Relaxed structures: Cmcm BaPd(010) on Pmmn Ag3Sn(001)

4 cells of BaPd(010) on 3 of Ag3Sn(001), with [001] along [100]; the film is strained by +3.3% and +2.8% in the plane and −4.4% along its normal. The learned potential PET-MAD placed the film on the substrate, for up to three pairs of terminations. DFT then relaxed up to 6 Å on each side of the interface, with the rest of the substrate held and the rest of the film rigid, and the same atoms of each slab alone.

The interface (54 Ag, 16 Ba, 16 Pd and 18 Sn atoms), relaxed in r2SCAN+rVV10:
104
Lattice="4.7635 0 0 0 18.0646 0 0 0 38.4" pbc="T T F"
Sn 2.383 0.001 6.802
Sn 2.383 6.023 6.802
Sn 2.383 12.044 6.802
Ag 2.384 3.011 7.035
Ag 2.384 9.032 7.035
Ag 2.384 15.054 7.035
Ag 0.004 1.472 7.677
Ag 0.002 4.548 7.681
Ag 0.004 7.494 7.677
Ag 0.002 10.569 7.681
Ag 0.004 13.515 7.677
Ag 0.002 16.591 7.681
Ag 2.383 1.474 9.43
Ag 2.382 4.544 9.432
Ag 2.383 7.495 9.43
Ag 2.382 10.565 9.432
Ag 2.383 13.517 9.43
Ag 2.382 16.587 9.432
Ag 4.762 -0.001 10.232
Ag 4.762 6.021 10.232
Ag 4.762 12.042 10.232
Sn 0 3.009 10.287
Sn 0 9.031 10.287
Sn 0 15.052 10.287
Sn 2.382 0 12.012
Ag 2.382 3.011 12.037
Sn 2.382 6.021 12.012
Ag 2.382 9.032 12.037
Sn 2.382 12.043 12.012
Ag 2.382 15.054 12.037
Ag 0 1.505 12.883
Ag 0 4.517 12.883
Ag 0 7.526 12.883
Ag 0 10.538 12.883
Ag 0 13.548 12.883
Ag 0 16.56 12.883
Ag 2.382 1.506 14.568
Ag 2.382 4.516 14.568
Ag 2.382 7.528 14.568
Ag 2.382 10.537 14.568
Ag 2.382 13.549 14.568
Ag 2.382 16.559 14.568
Ag 0 0 15.414
Sn 0 3.011 15.44
Ag 0 6.021 15.414
Sn 0 9.032 15.44
Ag 0 12.043 15.414
Sn 0 15.054 15.44
Ag 2.381 2.994 17.076
Ag 2.381 9.135 17.186
Sn 2.381 12.067 17.238
Ag 2.381 15.012 17.192
Sn 2.381 18.02 17.213
Sn 2.381 6.086 17.258
Ag 4.762 4.419 17.932
Ag 4.763 1.535 17.987
Ag 4.762 7.685 18.031
Ag 4.763 16.499 18.049
Ag 4.763 13.553 18.188
Ag 0 10.597 18.26
Ag 2.381 1.602 19.619
Ag 2.38 4.366 19.628
Ag 2.379 7.674 19.732
Ag 2.38 16.533 19.739
Ag 2.382 10.594 19.783
Ag 2.381 13.571 19.778
Ag 4.761 5.912 20.235
Ag 4.762 0.134 20.419
Sn 4.762 15.393 20.804
Ag 4.763 12.156 20.924
Sn 4.762 3.077 20.965
Sn 4.761 8.631 20.962
Ba 2.379 5.576 22.744
Ba 2.38 0.871 22.806
Ba 2.379 10.154 22.985
Ba 2.38 14.314 23.008
Pd 4.762 16.591 23.345
Pd 4.76 7.886 23.627
Pd 4.756 3.193 23.683
Pd 4.76 12.232 23.834
Pd 2.381 16.765 25.11
Pd 2.375 3.22 25.161
Pd 2.379 7.71 25.179
Pd 2.378 12.247 25.408
Ba 4.762 0.912 25.987
Ba 4.762 5.476 26.005
Ba 4.762 9.977 26.1
Ba 4.762 14.555 26.063
Ba 2.38 3.214 28.505
Ba 2.38 7.73 28.505
Ba 2.38 12.246 28.505
Ba 2.38 16.762 28.505
Pd 0.004 0.962 29.352
Pd 0.004 5.479 29.352
Pd 0.004 9.995 29.352
Pd 0.004 14.511 29.352
Pd 2.387 0.953 30.689
Pd 2.387 5.469 30.689
Pd 2.387 9.986 30.689
Pd 2.387 14.502 30.689
Ba 0.004 3.215 31.715
Ba 0.004 7.731 31.715
Ba 0.004 12.247 31.715
Ba 0.004 16.763 31.715

The strained slab of Cmcm BaPd(010) alone (16 Ba and 16 Pd atoms), relaxed in r2SCAN+rVV10:
32
Lattice="4.7635 0 0 0 18.0646 0 0 0 22.4" pbc="T T F"
Ba 2.392 0.955 6.749
Ba 2.391 5.474 6.749
Ba 2.39 9.99 6.751
Ba 2.391 14.503 6.751
Pd 0.006 3.214 7.771
Pd 0.007 7.729 7.773
Pd 0.006 12.246 7.774
Pd 0.006 16.764 7.773
Pd 2.388 3.217 9.102
Pd 2.389 7.734 9.104
Pd 2.388 12.249 9.109
Pd 2.388 16.765 9.103
Ba 0.008 0.958 9.985
Ba 0.008 5.473 9.985
Ba 0.007 9.99 9.987
Ba 0.008 14.505 9.987
Ba 2.388 3.213 12.406
Ba 2.388 7.729 12.406
Ba 2.388 12.245 12.406
Ba 2.388 16.761 12.406
Pd 0.011 0.961 13.253
Pd 0.011 5.478 13.253
Pd 0.011 9.994 13.253
Pd 0.011 14.51 13.253
Pd 2.394 0.952 14.59
Pd 2.394 5.468 14.59
Pd 2.394 9.985 14.59
Pd 2.394 14.501 14.59
Ba 0.011 3.214 15.616
Ba 0.011 7.73 15.616
Ba 0.011 12.246 15.616
Ba 0.011 16.762 15.616
